Relaxed structures from a DFT study of SiH3 adsorbed on Si/Ti-terminated C54-TiSi2(131) (axes a < b < c)

They can include metastable forms and reference structures, such as a clean host or a free molecule. Learned potentials proposed many of the starting structures, and made any amorphous part.

A slab (H3Si49Ti24), relaxed in rev-vdW-DF2 with the first 36 atoms held:
76
Lattice="11.2998 0 0 -0.3276 9.7828 0 0 0 25" pbc="T T F"
Ti 2.534 0.134 6.02
Si -0.004 1.211 6
Si 8.731 2.317 6.04
Ti 6.192 3.394 6.02
Si 3.653 4.472 6
Si 1.088 5.578 6.04
Ti 9.849 6.655 6.02
Si 7.311 7.733 6
Si 4.746 8.839 6.04
Si 6.667 0.95 6.575
Si 4.103 2.057 6.615
Ti 1.564 3.134 6.596
Si 10.325 4.211 6.575
Si 7.76 5.317 6.615
Ti 5.221 6.395 6.596
Si 2.682 7.472 6.575
Si 0.117 8.578 6.615
Ti 8.879 9.656 6.596
Si 4.083 0.167 8.302
Si 1.518 1.274 8.342
Ti 10.279 2.351 8.322
Si 7.74 3.428 8.302
Si 5.175 4.535 8.342
Ti 2.636 5.612 8.322
Si 0.098 6.689 8.302
Si 8.832 7.796 8.342
Ti 6.294 8.873 8.322
Si 8.189 1.013 8.918
Ti 5.651 2.09 8.898
Si 3.112 3.168 8.878
Si 0.547 4.274 8.918
Ti 9.308 5.351 8.898
Si 6.769 6.428 8.878
Si 4.204 7.535 8.918
Ti 1.666 8.612 8.898
Si 10.427 9.69 8.878
Si 0.529 2.37 10.609
Si 9.296 3.467 10.602
Si 4.148 5.654 10.607
Si 7.822 8.916 10.62
Si 5.59 0.269 10.709
Ti 3.047 1.332 10.691
Ti 6.693 4.591 10.677
Si 1.597 6.791 10.694
Ti 10.357 7.849 10.672
Ti 9.735 1.024 11.219
Si 7.227 2.154 11.204
Ti 2.075 4.303 11.223
Si 10.879 5.408 11.185
Ti 5.74 7.561 11.219
Si 3.235 8.669 11.178
Si 4.599 3.274 11.302
Si 8.265 6.522 11.281
Si 0.627 9.769 11.28
Si 8.411 4.456 12.705
Ti 7.139 0.3 12.907
Ti 10.815 3.503 12.854
Ti 3.115 6.814 12.89
Si 0.648 7.787 12.943
Si 4.694 1.333 12.961
Si 1.999 2.457 12.979
Si 5.519 5.721 12.957
Si 9.317 8.974 13.001
Si 7.271 7.647 13.421
Si -0.029 1.031 13.496
Ti 6.295 3.362 13.534
Si 1.062 5.371 13.52
Si 4.729 8.659 13.506
Ti 2.222 9.778 13.454
Si 8.792 2.089 13.567
Si 3.551 4.341 13.552
Ti 9.775 6.434 13.55
Si 7.403 5.555 14.759
H 7.089 3.961 15.17
H 8.988 5.675 15.194
H 6.841 6.082 16.048

A slab (H3Si49Ti24), relaxed in rev-vdW-DF2 with the first 36 atoms held:
76
Lattice="11.2998 0 0 -0.3276 9.7828 0 0 0 25" pbc="T T F"
Ti 2.534 0.134 6.02
Si -0.004 1.211 6
Si 8.731 2.317 6.04
Ti 6.192 3.394 6.02
Si 3.653 4.472 6
Si 1.088 5.578 6.04
Ti 9.849 6.655 6.02
Si 7.311 7.733 6
Si 4.746 8.839 6.04
Si 6.667 0.95 6.575
Si 4.103 2.057 6.615
Ti 1.564 3.134 6.596
Si 10.325 4.211 6.575
Si 7.76 5.317 6.615
Ti 5.221 6.395 6.596
Si 2.682 7.472 6.575
Si 0.117 8.578 6.615
Ti 8.879 9.656 6.596
Si 4.083 0.167 8.302
Si 1.518 1.274 8.342
Ti 10.279 2.351 8.322
Si 7.74 3.428 8.302
Si 5.175 4.535 8.342
Ti 2.636 5.612 8.322
Si 0.098 6.689 8.302
Si 8.832 7.796 8.342
Ti 6.294 8.873 8.322
Si 8.189 1.013 8.918
Ti 5.651 2.09 8.898
Si 3.112 3.168 8.878
Si 0.547 4.274 8.918
Ti 9.308 5.351 8.898
Si 6.769 6.428 8.878
Si 4.204 7.535 8.918
Ti 1.666 8.612 8.898
Si 10.427 9.69 8.878
Si 0.519 2.393 10.621
Si 4.185 5.648 10.627
Si 7.829 8.905 10.613
Si 5.602 0.254 10.675
Ti 3.046 1.323 10.68
Si 9.259 3.514 10.677
Ti 6.716 4.582 10.664
Si 1.617 6.778 10.678
Ti 10.36 7.848 10.659
Ti 9.725 1.043 11.21
Si 7.224 2.143 11.178
Ti 2.09 4.307 11.234
Si 10.884 5.408 11.175
Si 3.203 8.668 11.204
Si 0.943 0.001 11.259
Si 4.621 3.253 11.264
Si 8.263 6.526 11.277
Ti 5.738 7.564 11.254
Ti 7.166 0.287 12.875
Ti 10.789 3.537 12.885
Si 8.34 4.539 12.888
Ti 3.144 6.779 12.931
Si 0.652 7.845 12.887
Si 4.656 1.306 12.962
Si 1.958 2.465 12.954
Si 5.674 5.708 12.973
Si 9.302 8.989 12.951
Ti 6.224 3.247 13.447
Si 3.711 4.234 13.439
Ti 9.856 6.529 13.44
Si 4.8 8.714 13.446
Ti 2.509 0.016 13.492
Si 11.258 1.045 13.478
Si 8.755 2.113 13.533
Si 1.008 5.431 13.457
Si 7.347 7.562 13.478
H 2.78 6.665 14.845
Si 3.46 8.059 15.189
H 2.361 9.184 15.374
H 3.889 7.88 16.604

A slab (H3Si49Ti24), relaxed in rev-vdW-DF2 with the first 36 atoms held:
76
Lattice="11.2998 0 0 -0.3276 9.7828 0 0 0 25" pbc="T T F"
Ti 2.534 0.134 6.02
Si -0.004 1.211 6
Si 8.731 2.317 6.04
Ti 6.192 3.394 6.02
Si 3.653 4.472 6
Si 1.088 5.578 6.04
Ti 9.849 6.655 6.02
Si 7.311 7.733 6
Si 4.746 8.839 6.04
Si 6.667 0.95 6.575
Si 4.103 2.057 6.615
Ti 1.564 3.134 6.596
Si 10.325 4.211 6.575
Si 7.76 5.317 6.615
Ti 5.221 6.395 6.596
Si 2.682 7.472 6.575
Si 0.117 8.578 6.615
Ti 8.879 9.656 6.596
Si 4.083 0.167 8.302
Si 1.518 1.274 8.342
Ti 10.279 2.351 8.322
Si 7.74 3.428 8.302
Si 5.175 4.535 8.342
Ti 2.636 5.612 8.322
Si 0.098 6.689 8.302
Si 8.832 7.796 8.342
Ti 6.294 8.873 8.322
Si 8.189 1.013 8.918
Ti 5.651 2.09 8.898
Si 3.112 3.168 8.878
Si 0.547 4.274 8.918
Ti 9.308 5.351 8.898
Si 6.769 6.428 8.878
Si 4.204 7.535 8.918
Ti 1.666 8.612 8.898
Si 10.427 9.69 8.878
Si 0.509 2.389 10.618
Si 4.174 5.659 10.618
Si 7.83 8.902 10.619
Si 5.591 0.262 10.683
Ti 3.039 1.333 10.68
Si 9.258 3.517 10.677
Ti 6.707 4.583 10.663
Si 1.617 6.777 10.682
Ti 10.361 7.85 10.683
Ti 9.724 1.037 11.217
Si 7.222 2.154 11.179
Ti 2.087 4.303 11.193
Si 10.889 5.398 11.169
Si 3.235 8.673 11.182
Si 0.944 0.005 11.276
Si 4.61 3.267 11.257
Si 8.278 6.504 11.312
Ti 5.744 7.564 11.277
Ti 7.125 0.313 12.874
Si 4.655 1.323 12.925
Ti 10.79 3.542 12.886
Si 8.327 4.556 12.932
Si 5.644 5.676 12.944
Ti 3.158 6.801 12.897
Si 0.702 7.815 12.887
Si 1.971 2.482 12.958
Si 9.298 8.989 13.012
Ti 6.216 3.263 13.449
Ti 2.531 0.02 13.451
Si 11.257 1.053 13.488
Si 8.754 2.108 13.525
Si 3.601 4.309 13.486
Si 1.119 5.366 13.492
Ti 9.913 6.497 13.478
Si 7.275 7.661 13.523
Si 4.66 8.718 13.486
H 9.494 6.278 15.388
Si 8.044 6.872 15.565
H 7.32 5.732 16.2
H 8.282 7.957 16.567
